Relaxed surfaces of TiNi3 (P63/mmc)

Miller indices refer to the conventional cell with roughly a = 5.1 Å, c = 8.3 Å. A slab's termination, or an adsorbate's site, needn't be the most stable one. Unless it was free, the lattice is the bulk crystal's, which may come from another functional.

A (0001) slab (12 Ni and 4 Ti atoms), relaxed in RPBE with the first 8 atoms held:
16
Lattice="5.1528 0 0 -2.5764 4.4624 0 0 0 21.004" pbc="T T F"
Ti 0 0 9.451
Ni 2.576 0 9.451
Ni -1.288 2.231 9.451
Ni 1.288 2.231 9.451
Ni 1.327 0.766 11.553
Ni 3.825 0.766 11.553
Ni 2.576 2.93 11.553
Ti 0 2.975 11.553
Ni 0 1.469 7.405
Ti 2.576 1.487 7.4
Ni -1.304 3.728 7.405
Ni 1.304 3.728 7.405
Ti 0 0 13.534
Ni -1.26 2.248 13.604
Ni 1.26 2.248 13.604
Ni 0 4.43 13.604

A (0001) slab (12 Ni and 4 Ti atoms), relaxed in RPBE with the first 8 atoms held:
16
Lattice="5.1528 0 0 -2.5764 4.4624 0 0 0 21.004" pbc="T T F"
Ti 2.576 1.487 6.15
Ni 0 1.469 6.155
Ni -1.304 3.728 6.155
Ni 1.304 3.728 6.155
Ti 0 0 8.201
Ni 2.576 0 8.201
Ni -1.288 2.231 8.201
Ni 1.288 2.231 8.201
Ni 1.325 0.765 10.295
Ni 3.828 0.765 10.295
Ni 2.576 2.933 10.295
Ti 0 2.975 10.402
Ti 0 0 12.273
Ni -1.269 2.242 12.386
Ni 1.269 2.242 12.386
Ni 0 4.441 12.386

A (0001) slab (12 Ni and 4 Ti atoms), relaxed in RPBE with the first 8 atoms held:
16
Lattice="5.1528 0 0 -2.5764 4.4624 0 0 0 21.004" pbc="T T F"
Ni -1.26 2.248 6.15
Ni 1.26 2.248 6.15
Ni 0 4.43 6.15
Ti 0 0 6.22
Ni 1.327 0.766 8.201
Ni 3.825 0.766 8.201
Ni 2.576 2.93 8.201
Ti 0 2.975 8.201
Ti 0 0 10.301
Ni 2.576 0.009 10.325
Ni 1.296 2.227 10.325
Ni 3.857 2.227 10.325
Ni 0 1.467 12.361
Ti 2.576 1.487 12.377
Ni -1.306 3.729 12.361
Ni 1.306 3.729 12.361

A (0001) slab with N added as an adsorbate (1 N, 12 Ni and 4 Ti atoms), relaxed in RPBE with the first 8 atoms held:
17
Lattice="5.1528 0 0 -2.5764 4.4624 0 0 0 21.004" pbc="T T F"
Ni -1.26 2.248 6.15
Ni 1.26 2.248 6.15
Ni 0 4.43 6.15
Ti 0 0 6.22
Ni 1.327 0.766 8.201
Ni 3.825 0.766 8.201
Ni 2.576 2.93 8.201
Ti 0 2.975 8.201
Ti -2.561 4.454 10.243
Ni 2.586 0.02 10.327
Ni 1.287 2.232 10.347
Ni 3.852 2.213 10.327
Ni -1.33 3.743 12.285
Ni -0.016 1.532 12.407
Ni 1.242 3.711 12.407
Ti 2.511 1.525 12.57
N 3.933 0.704 13.479

A (0001) slab with N added as an adsorbate (1 N, 12 Ni and 4 Ti atoms), relaxed in RPBE with the first 8 atoms held:
17
Lattice="5.1528 0 0 -2.5764 4.4624 0 0 0 21.004" pbc="T T F"
Ni -1.26 2.248 6.15
Ni 1.26 2.248 6.15
Ni 0 4.43 6.15
Ti 0 0 6.22
Ni 1.327 0.766 8.201
Ni 3.825 0.766 8.201
Ni 2.576 2.93 8.201
Ti 0 2.975 8.201
Ni 2.56 0.017 10.337
Ni 1.295 2.209 10.337
Ni 3.859 2.228 10.322
Ti 2.572 4.46 10.252
Ni 1.362 3.761 12.29
Ni 0.082 1.52 12.42
Ni -1.219 3.773 12.42
Ti 2.576 1.487 12.515
N -1.181 2.293 13.457

A (0001) slab (24 Ni and 8 Ti atoms), relaxed in r2SCAN with the first 16 atoms held:
32
Lattice="5.0532 0 0 -2.5266 4.3762 0 0 0 29.1143" pbc="T T F"
Ti 0 0 11.468
Ni 2.527 0 11.468
Ni -1.263 2.188 11.468
Ni 1.263 2.188 11.468
Ni 0 1.507 13.528
Ti 2.527 1.459 13.528
Ni -1.221 3.623 13.528
Ni 1.221 3.623 13.528
Ti 0 0 15.587
Ni 2.527 0 15.587
Ni -1.263 2.188 15.587
Ni 1.263 2.188 15.587
Ni 1.305 0.754 17.646
Ni 3.748 0.754 17.646
Ti 0 2.917 17.646
Ni 2.527 2.869 17.646
Ti 0 0 7.45
Ni -1.248 2.197 7.382
Ni 1.248 2.197 7.382
Ni 0 4.358 7.382
Ti 0 2.917 9.318
Ni 1.3 0.75 9.427
Ni 3.753 0.75 9.427
Ni 2.527 2.875 9.427
Ti 0 0 19.722
Ni 2.527 0.002 19.706
Ni 1.265 2.187 19.706
Ni 3.788 2.187 19.706
Ni 0 1.443 21.712
Ti 2.527 1.459 21.741
Ni -1.277 3.655 21.712
Ni 1.277 3.655 21.712

A (10-10) slab (36 Ni and 12 Ti atoms), relaxed in r2SCAN with the first 16 atoms held:
48
Lattice="5.0532 0 0 0 8.2367 0 0 0 27.1235" pbc="T T F"
Ti 0 2.059 11.726
Ni 2.527 2.059 11.775
Ni 1.263 0 12.456
Ni 3.79 0 12.456
Ni 1.263 4.118 12.456
Ni 3.79 4.118 12.456
Ni 0 6.178 13.136
Ti 2.527 6.178 13.185
Ni 1.305 2.059 13.89
Ni 3.748 2.059 13.89
Ti 0 0 14.644
Ni 2.527 0 14.644
Ti 0 4.118 14.644
Ni 2.527 4.118 14.644
Ni 1.305 6.178 15.397
Ni 3.748 6.178 15.397
Ti 2.527 2.059 7.447
Ni 0 2.059 7.549
Ni 1.271 0.012 8.122
Ni 3.782 0.012 8.122
Ni 1.271 4.106 8.122
Ni 3.782 4.106 8.122
Ni 2.527 6.178 8.663
Ti 0 6.178 8.775
Ni 1.252 2.059 9.559
Ni 3.801 2.059 9.559
Ti 2.527 4.148 10.221
Ti 2.527 8.207 10.221
Ni 0 4.13 10.276
Ni 0 8.225 10.276
Ni 1.213 6.178 11.01
Ni 3.84 6.178 11.01
Ni 0 2.059 16.137
Ti 2.527 2.059 16.186
Ni 1.268 0.002 16.82
Ni 3.786 0.002 16.82
Ni 1.268 4.116 16.82
Ni 3.786 4.116 16.82
Ni 2.527 6.178 17.498
Ti 0 6.178 17.633
Ni 1.205 2.059 18.29
Ni 3.849 2.059 18.29
Ni 0 4.125 18.992
Ti 2.527 4.13 18.95
Ni 0 8.23 18.992
Ti 2.527 8.225 18.95
Ni 1.222 6.178 19.693
Ni 3.831 6.178 19.693

A (10-11) slab (36 Ni and 12 Ti atoms), relaxed in r2SCAN with the first 16 atoms held:
48
Lattice="5.0532 0 0 2.5266 9.3271 0 0 0 25.0271" pbc="T T F"
Ni 1.221 3.048 11.215
Ni 3.832 3.048 11.215
Ni 1.263 0.557 11.515
Ni 3.79 0.557 11.515
Ti 2.527 5.221 11.515
Ni 5.053 5.221 11.515
Ni 3.832 7.393 11.816
Ni 6.274 7.393 11.816
Ti 2.527 2.033 13.125
Ni 5.053 2.056 13.083
Ni 1.263 4.194 13.448
Ni 3.79 4.194 13.448
Ti 2.527 8.857 13.448
Ni 5.053 8.857 13.448
Ni 2.527 6.332 13.812
Ti 5.053 6.355 13.77
Ni 3.755 5.138 7.427
Ni 6.351 5.138 7.427
Ni 1.255 2.605 7.704
Ni 3.798 2.605 7.704
Ni 2.527 7.284 7.694
Ti 5.053 7.294 7.74
Ni 1.216 0.13 7.952
Ni 3.837 0.13 7.952
Ni 2.527 4.111 9.23
Ti 5.053 4.066 9.19
Ti 2.527 1.603 9.552
Ni 5.053 1.577 9.58
Ni 3.792 6.252 9.602
Ni 6.314 6.252 9.602
Ti 2.527 8.433 9.818
Ni 5.053 8.38 9.95
Ni 1.287 0.981 15.073
Ni 3.766 0.981 15.073
Ti 5.053 3.12 15.399
Ni 2.527 3.183 15.4
Ni 3.791 7.836 15.41
Ni 6.316 7.836 15.41
Ni 3.756 5.345 15.696
Ni 6.351 5.345 15.696
Ni 2.527 0.016 16.873
Ti 2.527 9.28 17.061
Ni 2.527 6.774 17.229
Ni 1.254 2.143 17.3
Ni 3.799 2.143 17.3
Ti 5.053 6.824 17.302
Ni 5.053 4.229 17.528
Ti 2.527 4.312 17.598

A (20-21) slab (60 Ni and 20 Ti atoms), relaxed in r2SCAN with the first 28 atoms held:
80
Lattice="5.0532 0 0 2.5266 17.0448 0 0 0 25.2738" pbc="T T F"
Ni 1.221 4.653 10.722
Ni 3.832 4.653 10.722
Ni 2.527 13.194 10.651
Ti 5.053 13.182 10.698
Ni 1.263 2.295 11.58
Ni 3.79 2.295 11.58
Ti 2.527 10.817 11.58
Ni 5.053 10.817 11.58
Ni 3.832 16.981 12.437
Ni 6.274 16.981 12.437
Ni 2.527 8.44 12.508
Ti 5.053 8.453 12.461
Ni 1.263 6.275 12.637
Ni 3.79 6.275 12.637
Ti 2.527 14.798 12.637
Ni 5.053 14.798 12.637
Ti 2.527 4.098 12.813
Ni 5.053 4.11 12.766
Ni 3.832 12.614 12.837
Ni 6.274 12.614 12.837
Ni 2.527 1.733 13.694
Ti 5.053 1.733 13.694
Ni 3.79 10.256 13.694
Ni 6.317 10.256 13.694
Ni 1.305 7.897 14.552
Ni 3.748 7.897 14.552
Ni 2.527 16.401 14.622
Ti 5.053 16.413 14.575
Ni 1.262 3.382 7.479
Ni 3.792 3.382 7.479
Ni 1.219 1.04 8.229
Ni 3.834 1.04 8.229
Ti 2.527 9.617 8.34
Ni 2.527 5.265 8.441
Ni 5.053 9.543 8.417
Ni 1.275 7.402 8.455
Ni 3.779 7.402 8.455
Ni 2.527 15.928 8.458
Ti 5.053 15.933 8.487
Ti 5.053 5.198 8.585
Ni 3.769 13.766 8.682
Ni 6.338 13.766 8.682
Ni 3.798 11.396 9.425
Ni 6.309 11.396 9.425
Ti 2.527 2.883 9.465
Ni 5.053 2.86 9.474
Ti 5.053 0.489 10.271
Ni 2.527 0.472 10.398
Ni 3.809 9.017 10.357
Ni 6.297 9.017 10.357
Ti 2.527 6.826 10.47
Ni 5.053 6.82 10.529
Ni 3.79 15.363 10.542
Ni 6.317 15.363 10.542
Ni 3.799 14.247 14.738
Ni 6.308 14.247 14.738
Ni 2.527 5.726 14.765
Ti 5.053 5.685 14.778
Ni 1.289 3.524 14.937
Ni 3.764 3.524 14.937
Ni 5.053 12.074 14.868
Ti 2.527 12.064 14.996
Ni 1.273 1.197 15.793
Ni 3.78 1.197 15.793
Ni 2.527 9.63 15.844
Ti 5.053 9.707 15.821
Ni 5.053 7.208 16.606
Ti 2.527 7.343 16.652
Ni 3.757 15.846 16.672
Ni 6.35 15.846 16.672
Ni 1.258 5.145 16.85
Ni 3.795 5.145 16.85
Ti 5.053 13.649 16.798
Ni 2.527 13.685 16.835
Ni 2.527 2.966 16.926
Ni 3.731 11.501 16.986
Ni 6.376 11.501 16.986
Ti 5.053 2.961 17.071
Ni 5.053 0.59 17.722
Ti 2.527 0.597 17.772
